Relaxed point defects in BeZnSe2 (Pna21)

Each is one defect in a periodic cell, named by the atoms that it adds and removes. Nearby atoms may have rearranged, and its site needn't be the most stable one. Unless it was free, the lattice is the bulk crystal's, which may come from another functional.

One Se vacancy (Be16Se31Zn16, charge +2), relaxed in r2SCAN:
63
Lattice="-6.5847 -7.6504 6.2827 6.5847 -7.6504 6.2827 -6.5847 7.6504 6.2827" pbc="T T T"
Se 0.656 -2.776 2.453
Be -0.497 -0.999 3.144
Se -3.685 -2.964 5.375
Se -0.439 -0.845 5.388
Se -3.927 -6.58 5.596
Se 2.644 -6.586 5.617
Se -0.639 -4.881 5.599
Se -3.936 1.077 5.599
Be -6.049 -6.701 6.261
Be 0.515 -6.663 6.296
Be -2.766 -4.793 6.263
Be 3.781 -4.778 6.273
Zn 0.581 -2.875 6.304
Zn -2.699 -0.913 6.268
Be -6.062 0.968 6.271
Be -2.801 2.874 6.306
Zn -6.01 4.768 6.302
Se -6.099 -6.847 8.512
Se 0.426 -6.799 8.526
Se -2.879 -4.684 8.518
Se 3.702 -4.642 8.524
Se -6.115 0.826 8.528
Se -2.872 2.974 8.54
Se 0.658 -10.411 8.714
Se -2.665 -8.707 8.743
Se 3.949 -8.684 8.749
Se 0.633 -2.757 8.745
Se -2.624 -1.031 8.722
Be -3.806 -10.512 9.433
Be 2.822 -10.505 9.389
Be -0.534 -8.601 9.386
Zn 2.67 -6.705 9.438
Zn -0.568 -4.779 9.443
Be -0.476 -0.939 9.432
Zn -7.158 2.898 9.44
Zn -3.861 -6.716 9.49
Zn -3.861 0.963 9.488
Zn -7.453 -5.248 9.575
Be -3.249 -2.882 9.585
Be -7.407 -0.502 9.587
Se -3.742 -10.632 11.677
Se -0.48 -8.461 11.651
Se -10.327 -2.976 11.692
Se -3.716 -2.957 11.684
Se -7.045 -0.826 11.68
Se -0.432 -0.846 11.672
Se -0.665 -12.573 11.882
Se -3.929 -6.569 11.904
Se -7.232 -4.901 11.902
Se -0.638 -4.899 11.884
Zn 0.562 -10.557 11.954
Zn -6.01 -2.879 12.525
Zn -2.741 -8.605 12.552
Be -6.055 -6.708 12.577
Be -2.759 -4.788 12.581
Zn -9.33 -0.952 12.599
Zn -2.681 -0.912 12.601
Se -6.136 -6.791 14.812
Se -2.833 -4.678 14.81
Se -2.685 -8.723 15.006
Zn -3.898 -6.669 15.718
Zn -7.192 -4.784 15.682
Be -3.84 -10.508 15.761

One Se vacancy (Be16Se31Zn16, charge -2), relaxed in r2SCAN:
63
Lattice="-6.5847 -7.6504 6.2827 6.5847 -7.6504 6.2827 -6.5847 7.6504 6.2827" pbc="T T T"
Se 0.672 -2.765 2.477
Se -2.454 -0.959 2.506
Be -0.191 -0.868 3.328
Se -3.742 -2.943 5.4
Se -0.45 -0.85 5.534
Se 2.649 -6.562 5.605
Se -3.972 -6.545 5.642
Se -0.662 -4.876 5.63
Se -3.938 1.082 5.584
Be -6.163 -6.45 6.217
Be 0.508 -6.682 6.293
Be 3.796 -4.733 6.285
Zn -2.736 -0.926 6.34
Be -6.073 0.998 6.278
Be -2.706 2.86 6.252
Zn -5.986 4.826 6.296
Be -2.809 -4.754 6.366
Zn 0.576 -2.883 6.371
Zn -6.012 -2.814 6.356
Zn -6.677 -5.832 8.347
Se 0.46 -6.764 8.542
Se 3.891 -4.683 8.503
Se -6.138 0.845 8.535
Se -2.853 2.961 8.497
Se -2.975 -4.767 8.579
Se 0.713 -10.304 8.689
Se -2.692 -8.683 8.771
Se -5.962 -2.837 8.763
Se 0.658 -2.783 8.805
Se -2.633 -1.067 8.78
Be -3.766 -10.525 9.404
Be 2.867 -10.42 9.44
Be -0.535 -8.567 9.41
Zn 2.775 -6.631 9.393
Zn -0.711 -4.775 9.417
Be -3.833 -2.892 9.39
Be -7.071 -1.021 9.411
Zn -3.864 0.942 9.444
Be -0.492 -0.941 9.475
Zn -7.154 2.881 9.457
Zn -4.796 -7.231 9.575
Se -0.696 -12.378 11.696
Se -3.769 -10.594 11.677
Se -0.462 -8.452 11.671
Se -10.301 -2.969 11.674
Se -3.725 -2.93 11.685
Se -7.044 -0.834 11.674
Se -0.425 -0.759 11.722
Se -7.209 -4.927 11.813
Se -3.951 -6.548 11.921
Se -0.649 -4.841 11.896
Zn -6.041 -2.934 12.507
Zn -2.743 -8.544 12.576
Be -6.07 -6.631 12.648
Be -2.797 -4.754 12.573
Zn -9.312 -0.928 12.619
Zn -2.688 -0.916 12.625
Se -2.833 -4.624 14.842
Se -6.12 -6.774 14.881
Se -2.644 -8.703 15.029
Zn -7.143 -4.661 15.579
Be -3.727 -10.565 15.699
Zn -3.846 -6.674 15.769

One Se vacancy (Be16Se31Zn16, charge +1, atomic moments summing to 0.4 μB), loosely relaxed in r2SCAN:
63
Lattice="-6.5847 -7.6504 6.2827 6.5847 -7.6504 6.2827 -6.5847 7.6504 6.2827" pbc="T T T"
Se 0.64 -2.757 2.454
Be -0.517 -0.953 3.142
Se -3.771 -2.977 5.42
Se -0.443 -0.845 5.384
Se -3.935 -6.587 5.591
Se 2.642 -6.585 5.612
Se -0.646 -4.89 5.602
Se -3.94 1.068 5.598
Zn -6.054 -2.952 6.247
Be -6.062 -6.709 6.283
Be 0.511 -6.682 6.294
Be -2.78 -4.785 6.261
Be 3.784 -4.778 6.288
Zn 0.576 -2.873 6.294
Zn -2.713 -0.941 6.254
Be -6.075 0.947 6.27
Be -2.773 2.867 6.265
Zn -6.007 4.767 6.297
Se -6.134 -6.792 8.522
Se 0.452 -6.809 8.536
Se -2.854 -4.697 8.519
Se 3.744 -4.656 8.527
Se -6.128 0.812 8.53
Se -2.859 2.971 8.517
Se 0.644 -10.417 8.72
Se -2.647 -8.718 8.748
Se 3.935 -8.716 8.75
Se 0.632 -2.761 8.738
Se -2.654 -1.055 8.716
Zn -7.106 -4.678 9.311
Be -3.809 -10.519 9.418
Be 2.776 -10.517 9.426
Be -0.509 -8.621 9.425
Zn 2.726 -6.695 9.435
Zn -0.557 -4.789 9.437
Be -0.499 -0.952 9.424
Zn -7.155 2.891 9.439
Zn -3.886 -6.723 9.452
Be -3.38 -2.903 9.55
Be -7.351 -0.637 9.546
Zn -3.864 0.959 9.471
Se -3.746 -10.63 11.665
Se -0.438 -8.533 11.7
Se -10.328 -2.981 11.674
Se -3.732 -2.975 11.681
Se -7.041 -0.852 11.677
Se -0.448 -0.854 11.669
Se -7.225 -4.875 11.796
Se -0.668 -12.578 11.867
Se -3.943 -6.584 11.882
Se -0.644 -4.902 11.885
Zn -2.725 -8.6 12.544
Be -6.081 -6.675 12.542
Be -2.774 -4.802 12.575
Zn -6.029 -2.914 12.556
Zn -9.324 -0.956 12.593
Zn -2.704 -0.933 12.596
Se -6.151 -6.804 14.792
Se -2.834 -4.669 14.815
Se -2.699 -8.716 15.002
Be -3.827 -10.532 15.723
Zn -3.907 -6.668 15.71
Zn -7.178 -4.782 15.688

One Se vacancy (Be16Se31Zn16, charge -1, atomic moments summing to 0.5 μB), relaxed in r2SCAN:
63
Lattice="-6.5847 -7.6504 6.2827 6.5847 -7.6504 6.2827 -6.5847 7.6504 6.2827" pbc="T T T"
Se 0.67 -2.736 2.471
Se -2.493 -0.983 2.488
Be -0.315 -0.905 3.285
Se -3.731 -2.953 5.397
Se -0.424 -0.837 5.485
Se -3.963 -6.553 5.65
Se 2.646 -6.572 5.6
Se -0.656 -4.878 5.626
Se -3.933 1.075 5.598
Be 0.506 -6.691 6.286
Be -6.114 -6.494 6.252
Be 3.789 -4.76 6.293
Zn 0.584 -2.882 6.347
Zn -5.997 -2.797 6.314
Zn -2.713 -0.934 6.319
Be -6.071 0.989 6.286
Be -2.701 2.855 6.259
Zn -5.974 4.81 6.29
Be -2.798 -4.763 6.355
Se 0.457 -6.776 8.536
Se 3.903 -4.724 8.519
Se -6.135 0.835 8.543
Se -2.841 2.973 8.514
Zn -6.704 -5.479 8.611
Se -2.968 -4.784 8.581
Se 0.675 -10.332 8.711
Se -5.954 -2.851 8.74
Se -2.736 -8.647 8.768
Se 0.661 -2.799 8.792
Se -2.623 -1.085 8.767
Be -3.771 -10.508 9.414
Be 2.84 -10.448 9.435
Be -0.555 -8.562 9.412
Zn -4.659 -6.923 9.403
Zn 2.749 -6.667 9.421
Zn -0.687 -4.798 9.431
Be -3.819 -2.903 9.402
Be -7.098 -1.02 9.422
Zn -3.855 0.937 9.435
Be -0.481 -0.949 9.478
Zn -7.164 2.884 9.454
Se -3.752 -10.611 11.681
Se -0.469 -8.453 11.667
Se -10.293 -2.981 11.672
Se -3.737 -2.948 11.683
Se -7.045 -0.849 11.674
Se -0.673 -12.425 11.788
Se -7.208 -4.926 11.776
Se -0.422 -0.767 11.75
Se -3.965 -6.564 11.874
Se -0.646 -4.85 11.901
Zn -6.047 -2.942 12.528
Zn -2.746 -8.551 12.566
Be -6.067 -6.623 12.623
Be -2.801 -4.772 12.559
Zn -9.306 -0.943 12.613
Zn -2.708 -0.933 12.602
Se -2.844 -4.642 14.828
Se -6.121 -6.79 14.863
Se -2.654 -8.71 15.024
Zn -7.14 -4.708 15.635
Be -3.722 -10.57 15.704
Zn -3.858 -6.685 15.761

One Se vacancy (Be16Se31Zn16, charge -3, atomic moments summing to 0.5 μB), loosely relaxed in r2SCAN:
63
Lattice="-6.5847 -7.6504 6.2827 6.5847 -7.6504 6.2827 -6.5847 7.6504 6.2827" pbc="T T T"
Se 0.67 -2.655 2.485
Se -2.624 -1.058 2.526
Be -0.196 -0.735 3.354
Se -3.766 -2.955 5.404
Se -0.431 -0.825 5.535
Se -3.96 -6.554 5.604
Se 2.65 -6.556 5.615
Se -0.66 -4.856 5.618
Se -3.941 1.099 5.585
Be -6.154 -6.494 6.179
Be 0.507 -6.667 6.294
Be 3.796 -4.728 6.326
Zn -2.739 -0.923 6.294
Be -6.07 1.017 6.28
Be -2.705 2.874 6.259
Zn -5.986 4.873 6.302
Be -2.818 -4.758 6.354
Zn 0.584 -2.865 6.357
Zn -6.017 -2.821 6.395
Zn -6.602 -6.579 8.305
Se 0.456 -6.758 8.541
Se 3.87 -4.668 8.524
Se -6.148 0.902 8.54
Se -2.88 2.969 8.508
Se -2.956 -4.727 8.574
Se 0.647 -10.369 8.692
Se -2.637 -1.051 8.742
Se -2.632 -8.7 8.764
Se -5.96 -2.779 8.782
Se 0.658 -2.767 8.788
Be -3.77 -10.499 9.403
Be 2.745 -10.473 9.435
Be -0.507 -8.577 9.41
Zn 2.788 -6.635 9.38
Zn -0.702 -4.758 9.409
Be -3.843 -2.859 9.386
Be -7.05 -0.982 9.407
Be -0.507 -0.95 9.439
Zn -7.146 2.967 9.443
Zn -3.872 0.942 9.453
Zn -4.571 -7.081 9.561
Se -3.758 -10.584 11.671
Se -0.442 -8.446 11.672
Se -10.306 -2.957 11.669
Se -3.732 -2.932 11.678
Se -7.04 -0.815 11.673
Se -0.458 -0.777 11.661
Se -0.694 -12.389 11.759
Se -7.22 -4.912 11.816
Se -0.635 -4.815 11.893
Se -3.922 -6.534 11.983
Zn -6.049 -2.933 12.502
Zn -2.718 -8.545 12.583
Be -2.779 -4.735 12.591
Zn -9.31 -0.917 12.617
Be -6.071 -6.6 12.653
Zn -2.7 -0.929 12.664
Se -2.838 -4.621 14.845
Se -6.129 -6.767 14.882
Se -2.63 -8.707 15.029
Zn -7.193 -4.693 15.649
Be -3.741 -10.573 15.681
Zn -3.833 -6.682 15.742

One Zn vacancy (Be16Se32Zn15, charge -1, atomic moments summing to 0.7 μB), relaxed in r2SCAN:
63
Lattice="-6.5847 -7.6504 6.2827 6.5847 -7.6504 6.2827 -6.5847 7.6504 6.2827" pbc="T T T"
Se 0.642 -2.76 2.456
Be -0.515 -0.947 3.141
Se -3.799 -2.967 5.377
Se -0.463 -0.853 5.391
Se -3.953 -6.597 5.601
Se 2.631 -6.587 5.59
Se -0.673 -4.875 5.599
Se -3.923 1.073 5.596
Be -6.116 -6.655 6.274
Be 0.492 -6.693 6.279
Be 3.853 -4.809 6.265
Be -2.848 -4.748 6.272
Zn 0.581 -2.876 6.285
Zn -2.764 -0.999 6.278
Be -6.074 0.919 6.264
Be -2.762 2.864 6.281
Zn -6.011 4.765 6.289
Se -6.145 -6.796 8.533
Se 0.453 -6.793 8.522
Se -2.861 -4.665 8.531
Se 3.751 -4.677 8.526
Se -6.14 0.849 8.527
Se -2.837 2.978 8.527
Se -5.927 -2.736 8.637
Se 0.635 -10.416 8.74
Se 3.933 -8.714 8.741
Se 0.64 -2.766 8.737
Se -2.653 -1.07 8.738
Se -2.649 -8.708 8.752
Be -3.801 -10.519 9.425
Zn -3.88 -6.693 9.433
Zn 2.727 -6.686 9.434
Zn -0.599 -4.782 9.424
Zn -7.099 -4.677 9.386
Be -3.888 -2.856 9.419
Be -7.047 -1.02 9.415
Be -0.521 -0.954 9.416
Zn -3.869 0.946 9.419
Zn -7.164 2.866 9.436
Be 2.779 -10.52 9.459
Be -0.501 -8.591 9.463
Se -3.738 -10.641 11.668
Se -0.381 -8.53 11.661
Se -10.321 -2.976 11.67
Se -3.743 -2.984 11.676
Se -7.034 -0.856 11.678
Se -0.458 -0.856 11.668
Se -0.627 -12.506 11.912
Se -3.917 -6.626 11.889
Se -7.215 -4.893 11.86
Se -0.652 -4.901 11.875
Zn -2.611 -8.645 12.563
Be -6.075 -6.698 12.567
Be -2.794 -4.796 12.567
Zn -6.006 -2.885 12.591
Zn -2.727 -0.954 12.575
Zn -9.296 -0.941 12.588
Se -6.143 -6.792 14.815
Se -2.848 -4.684 14.815
Se -2.636 -8.721 15.022
Be -3.795 -10.521 15.693
Zn -3.87 -6.721 15.722
Zn -7.169 -4.77 15.807

One Be vacancy (Be15Se32Zn16, charge -2), relaxed in r2SCAN:
63
Lattice="-6.5847 -7.6504 6.2827 6.5847 -7.6504 6.2827 -6.5847 7.6504 6.2827" pbc="T T T"
Se 0.639 -2.744 2.445
Be -0.489 -0.901 3.174
Se -3.747 -2.988 5.378
Se -0.467 -0.846 5.426
Se -3.915 -6.56 5.609
Se 2.666 -6.577 5.602
Se -0.608 -4.874 5.584
Se -3.933 1.073 5.582
Be -2.76 -4.835 6.24
Be 3.838 -4.726 6.239
Zn -6.06 4.842 6.247
Be 0.536 -6.687 6.258
Zn -6.061 -2.95 6.256
Zn 0.579 -2.865 6.299
Zn -2.741 -0.97 6.285
Be -6.069 0.962 6.268
Be -2.785 2.886 6.279
Se -6.146 -6.831 8.53
Se 0.448 -6.802 8.515
Se -2.841 -4.685 8.524
Se 3.746 -4.656 8.521
Se -6.139 0.845 8.52
Se -2.854 2.978 8.523
Se 0.641 -10.409 8.741
Se -2.646 -8.704 8.722
Se 3.941 -8.71 8.731
Se -5.952 -2.785 8.729
Se 0.65 -2.774 8.734
Se -2.668 -1.07 8.726
Be -3.811 -10.501 9.401
Be 2.784 -10.503 9.418
Be -0.521 -8.608 9.417
Zn -3.954 -6.707 9.432
Zn 2.73 -6.692 9.403
Zn -7.131 -4.869 9.43
Zn -0.589 -4.777 9.437
Be -3.816 -2.878 9.407
Be -7.087 -0.981 9.415
Zn -3.871 0.948 9.447
Zn -7.155 2.898 9.419
Be -0.529 -0.993 9.464
Se -0.427 -0.834 11.63
Se -3.768 -10.588 11.654
Se -0.439 -8.492 11.668
Se -10.324 -2.958 11.681
Se -3.748 -2.981 11.664
Se -7 -0.857 11.661
Se -0.681 -12.541 11.886
Se -3.94 -6.579 11.897
Se -7.233 -4.886 11.897
Se -0.642 -4.899 11.883
Zn -2.618 -0.954 12.534
Zn -9.301 -0.861 12.533
Zn -2.71 -8.587 12.574
Be -6.08 -6.687 12.605
Be -2.782 -4.781 12.56
Zn -6.001 -2.883 12.587
Se -6.139 -6.802 14.834
Se -2.844 -4.669 14.806
Se -2.644 -8.715 15.016
Be -3.796 -10.52 15.717
Zn -3.861 -6.695 15.8
Zn -7.178 -4.771 15.797

One Be vacancy (Be15Se32Zn16, charge -1, atomic moments summing to 0.7 μB), loosely relaxed in r2SCAN:
63
Lattice="-6.5847 -7.6504 6.2827 6.5847 -7.6504 6.2827 -6.5847 7.6504 6.2827" pbc="T T T"
Se 0.639 -2.741 2.45
Be -0.496 -0.9 3.174
Se -3.74 -2.99 5.383
Se -0.451 -0.85 5.423
Se -3.921 -6.557 5.597
Se 2.644 -6.587 5.601
Se -0.608 -4.875 5.589
Se -3.93 1.073 5.584
Be 0.514 -6.697 6.267
Be -2.757 -4.831 6.253
Be 3.805 -4.774 6.276
Zn -6.019 -2.93 6.289
Zn 0.59 -2.873 6.305
Zn -2.728 -0.961 6.284
Be -6.056 0.959 6.28
Be -2.779 2.882 6.282
Zn -6.005 4.843 6.27
Se -6.155 -6.829 8.509
Se 0.449 -6.802 8.521
Se -2.84 -4.681 8.522
Se 3.742 -4.666 8.535
Se -6.138 0.85 8.524
Se -2.861 2.975 8.525
Se 0.641 -10.409 8.746
Se -2.654 -8.699 8.732
Se 3.939 -8.714 8.731
Se -5.951 -2.789 8.742
Se 0.644 -2.768 8.747
Se -2.671 -1.066 8.723
Be -3.808 -10.5 9.402
Be 2.784 -10.507 9.421
Be -0.526 -8.606 9.414
Zn -3.964 -6.695 9.418
Zn 2.724 -6.702 9.41
Zn -7.133 -4.871 9.437
Zn -0.591 -4.778 9.431
Be -3.811 -2.878 9.411
Be -7.092 -0.975 9.414
Be -0.539 -0.969 9.432
Zn -3.875 0.947 9.445
Zn -7.158 2.897 9.425
Se -0.465 -0.833 11.621
Se -3.735 -10.606 11.659
Se -0.448 -8.502 11.67
Se -10.307 -2.954 11.674
Se -3.744 -2.983 11.667
Se -7.017 -0.861 11.66
Se -0.701 -12.52 11.838
Se -3.932 -6.581 11.883
Se -7.229 -4.886 11.896
Se -0.632 -4.881 11.88
Zn -2.664 -0.95 12.549
Zn -9.306 -0.863 12.549
Zn -2.715 -8.585 12.587
Be -6.068 -6.686 12.588
Be -2.775 -4.785 12.561
Zn -6.005 -2.88 12.586
Se -6.121 -6.804 14.82
Se -2.838 -4.663 14.802
Se -2.647 -8.711 15.024
Be -3.798 -10.515 15.713
Zn -7.174 -4.783 15.721
Zn -3.844 -6.684 15.787

One interstitial Se atom (Be16Se33Zn16, charge -2), loosely relaxed in r2SCAN:
65
Lattice="-6.5847 -7.6504 6.2827 6.5847 -7.6504 6.2827 -6.5847 7.6504 6.2827" pbc="T T T"
Se 0.659 -2.745 2.471
Be -0.52 -0.98 3.16
Se -3.606 -3.137 4.994
Se -0.517 -0.902 5.418
Se -3.908 -6.59 5.592
Se 2.664 -6.579 5.601
Se -0.606 -4.822 5.616
Se -3.968 1.084 5.578
Zn -5.898 -2.939 5.902
Be -2.766 -4.776 6.197
Be -6.026 -6.671 6.311
Be 0.53 -6.58 6.319
Be 3.804 -4.789 6.265
Zn 0.581 -2.829 6.337
Be -6.067 0.908 6.286
Be -2.823 2.806 6.348
Zn -5.928 4.747 6.309
Zn -2.864 -1.034 6.4
Se -4.838 -1.763 7.579
Se 0.626 -10.389 8.541
Se 0.408 -6.748 8.526
Se 3.663 -4.713 8.5
Se -2.883 -4.623 8.473
Se -6.133 -6.836 8.552
Se -6.157 0.904 8.583
Se -2.867 3.01 8.576
Se -2.691 -8.699 8.729
Se 3.942 -8.675 8.686
Se 0.697 -2.73 8.781
Se -2.303 -0.897 8.906
Be 2.802 -10.567 9.155
Be -0.538 -8.595 9.31
Be -4.033 -2.821 9.273
Zn 2.648 -6.719 9.442
Zn -3.855 -6.649 9.419
Zn -0.624 -4.716 9.419
Zn -3.812 0.909 9.427
Be -3.811 -10.493 9.453
Be -7.109 -0.962 9.526
Be -0.29 -0.85 9.543
Zn -7.137 2.906 9.451
Zn -7.401 -5.083 9.604
Se -6.337 -3.019 9.727
Se -0.49 -8.475 11.518
Se -3.737 -10.613 11.694
Se -10.247 -2.99 11.672
Se -3.617 -2.955 11.65
Se -0.32 -0.842 11.761
Se -7.07 -0.646 11.775
Se -0.64 -12.559 11.855
Se -3.951 -6.588 11.853
Se -0.586 -4.896 11.855
Se -7.326 -5.138 12.066
Zn -6.046 -2.928 12.244
Zn -2.678 -8.575 12.539
Be -2.726 -4.786 12.482
Zn -2.642 -0.94 12.528
Be -6.083 -6.818 12.639
Zn -9.303 -0.936 12.592
Se -2.755 -4.7 14.676
Se -5.976 -6.746 14.869
Se -2.613 -8.716 14.995
Zn -7.129 -4.729 15.646
Be -3.762 -10.522 15.707
Zn -3.735 -6.664 15.711

One interstitial Se atom (Be16Se33Zn16, charge -1, atomic moments summing to 0.6 μB), loosely relaxed in r2SCAN:
65
Lattice="-6.5847 -7.6504 6.2827 6.5847 -7.6504 6.2827 -6.5847 7.6504 6.2827" pbc="T T T"
Se 0.669 -2.746 2.455
Be -0.491 -0.971 3.149
Se -3.612 -3.056 5.101
Se -0.495 -0.869 5.399
Se -3.923 -6.551 5.594
Se 2.656 -6.602 5.581
Se -0.579 -4.82 5.588
Se -3.964 1.029 5.627
Zn -5.916 -2.976 5.966
Be -2.716 -4.775 6.211
Be -6.04 -6.666 6.292
Be 0.535 -6.582 6.337
Be 3.782 -4.801 6.258
Zn 0.59 -2.812 6.312
Be -6.086 0.902 6.297
Be -2.806 2.808 6.335
Zn -5.933 4.749 6.3
Zn -2.855 -1.045 6.388
Se -4.915 -2.078 7.881
Se 0.649 -10.396 8.54
Se -6.111 -6.815 8.533
Se 0.457 -6.801 8.546
Se -2.726 -4.705 8.474
Se 3.593 -4.731 8.486
Se -6.177 0.854 8.572
Se -2.871 2.981 8.564
Se -2.677 -8.715 8.747
Se 3.974 -8.682 8.675
Se 0.697 -2.743 8.76
Se -2.288 -0.913 8.824
Be 2.811 -10.517 9.21
Be -0.516 -8.629 9.341
Be -3.433 -2.775 9.289
Be -3.809 -10.509 9.445
Zn -3.844 -6.66 9.426
Zn -0.505 -4.77 9.447
Zn -3.857 0.897 9.421
Zn -7.121 2.901 9.418
Zn 2.678 -6.763 9.474
Zn -7.445 -5.086 9.519
Be -0.26 -0.87 9.504
Be -7.329 -0.839 9.586
Se -6.645 -2.89 9.653
Se -0.46 -8.524 11.582
Se -3.632 -2.949 11.564
Se -3.734 -10.622 11.683
Se -10.26 -3 11.665
Se -0.333 -0.846 11.724
Se -0.662 -12.569 11.843
Se -3.935 -6.573 11.849
Se -7.119 -0.626 11.807
Se -0.589 -4.906 11.875
Se -7.298 -5.068 11.988
Zn -6.049 -2.867 12.186
Zn -2.695 -8.581 12.535
Be -2.738 -4.771 12.48
Zn -2.645 -0.943 12.52
Be -6.068 -6.77 12.597
Zn -9.358 -0.929 12.611
Se -2.769 -4.652 14.7
Se -6.033 -6.726 14.832
Se -2.754 -8.636 14.989
Zn -7.142 -4.716 15.643
Be -3.777 -10.51 15.702
Zn -3.824 -6.587 15.713

One interstitial Zn atom (Be16Se32Zn17, charge +2), relaxed in r2SCAN:
65
Lattice="-6.5847 -7.6504 6.2827 6.5847 -7.6504 6.2827 -6.5847 7.6504 6.2827" pbc="T T T"
Se 0.666 -2.766 2.466
Be -0.512 -0.978 3.113
Se -3.728 -2.986 5.409
Se -0.447 -0.858 5.392
Se -3.953 -6.654 5.582
Se 2.66 -6.599 5.596
Se -0.654 -4.876 5.603
Se -3.968 1.118 5.572
Be -2.854 -4.893 6.225
Zn 0.764 -2.845 6.191
Zn -2.779 -0.824 6.202
Be -6.075 -6.707 6.286
Be 0.533 -6.711 6.304
Be 3.847 -4.817 6.28
Zn -6.025 -2.883 6.325
Be -6.088 0.955 6.292
Be -2.761 2.877 6.268
Zn -5.997 4.775 6.305
Zn -1.583 -2.959 7.357
Se -6.14 -6.808 8.536
Se 0.458 -6.826 8.53
Se 3.757 -4.695 8.515
Se -6.156 0.839 8.536
Se -2.814 2.966 8.51
Se -2.874 -4.715 8.558
Se -2.616 -8.747 8.722
Se 3.942 -8.726 8.743
Se 0.61 -2.788 8.733
Se -2.647 -1.088 8.733
Se 0.662 -10.425 8.76
Se -5.952 -2.763 8.755
Be -3.776 -10.536 9.39
Be 2.799 -10.525 9.397
Be -0.49 -8.635 9.436
Zn 2.726 -6.711 9.411
Be -7.099 -0.967 9.448
Zn -7.17 2.892 9.382
Zn -3.933 -6.887 9.495
Zn -0.554 -4.882 9.526
Zn -7.157 -4.778 9.454
Be -3.866 -2.881 9.48
Be -0.491 -0.927 9.469
Zn -3.951 1.071 9.456
Se -3.635 -10.64 11.64
Se -0.417 -8.507 11.675
Se -10.329 -2.984 11.652
Se -3.742 -2.985 11.69
Se -0.447 -0.86 11.684
Se -7.013 -0.846 11.682
Se -0.614 -12.553 11.886
Se -3.931 -6.605 11.896
Se -7.218 -4.897 11.888
Se -0.651 -4.889 11.924
Zn -2.664 -8.592 12.589
Be -6.067 -6.683 12.585
Be -2.79 -4.79 12.573
Zn -6.003 -2.885 12.598
Zn -9.269 -0.983 12.565
Zn -2.708 -0.967 12.581
Se -6.133 -6.814 14.817
Se -2.85 -4.692 14.819
Se -2.642 -8.731 15.021
Be -3.705 -10.547 15.709
Zn -3.867 -6.725 15.704
Zn -7.141 -4.783 15.73

One interstitial Be atom (Be17Se32Zn16, charge +2), relaxed in r2SCAN:
65
Lattice="-6.5847 -7.6504 6.2827 6.5847 -7.6504 6.2827 -6.5847 7.6504 6.2827" pbc="T T T"
Se 0.64 -2.775 2.451
Be -0.511 -0.993 3.132
Se -3.749 -2.98 5.443
Se -0.411 -0.867 5.379
Se -3.94 -6.609 5.595
Se 2.641 -6.592 5.582
Se -0.64 -4.904 5.604
Se -3.96 1.091 5.578
Be -2.749 -4.864 6.245
Zn -6.164 -2.892 6.176
Zn -2.651 -0.818 6.187
Be -6.072 -6.721 6.257
Be 0.511 -6.712 6.271
Be 3.786 -4.79 6.269
Zn 0.601 -2.906 6.285
Be -6.086 0.966 6.28
Be -2.783 2.879 6.266
Zn -6.003 4.762 6.298
Be -3.842 -2.829 7.602
Se -6.152 -6.842 8.499
Se 0.423 -6.803 8.515
Se 3.746 -4.671 8.514
Se -6.159 0.861 8.515
Se -2.849 2.967 8.509
Se -2.86 -4.667 8.566
Se -2.651 -8.72 8.727
Se -5.88 -2.792 8.721
Se 0.667 -2.774 8.721
Se -2.703 -1.119 8.726
Se 0.608 -10.424 8.757
Se 3.925 -8.698 8.755
Be 2.75 -10.496 9.197
Be -3.808 -10.526 9.41
Be -0.53 -8.601 9.417
Zn 2.682 -6.674 9.413
Zn -7.193 -4.877 9.434
Be -0.465 -1.004 9.41
Be -7.098 -0.913 9.415
Zn -3.931 1.002 9.43
Zn -7.165 2.889 9.448
Zn -3.94 -6.795 9.461
Zn -0.5 -4.765 9.458
Be -3.798 -2.897 9.73
Se -0.454 -0.873 11.645
Se -3.736 -10.64 11.651
Se -0.472 -8.476 11.66
Se -10.33 -2.979 11.662
Se -7.031 -0.862 11.651
Se -3.746 -2.979 11.837
Se -0.665 -12.587 11.864
Se -3.937 -6.591 11.882
Se -7.231 -4.899 11.866
Se -0.654 -4.893 11.881
Zn -2.741 -8.62 12.572
Be -6.066 -6.69 12.56
Be -2.766 -4.828 12.599
Zn -6.074 -2.883 12.598
Zn -9.294 -0.972 12.567
Zn -2.688 -0.898 12.593
Se -6.159 -6.828 14.799
Se -2.855 -4.696 14.843
Se -2.63 -8.729 15.011
Be -3.782 -10.519 15.709
Zn -3.89 -6.741 15.715
Zn -7.189 -4.812 15.703
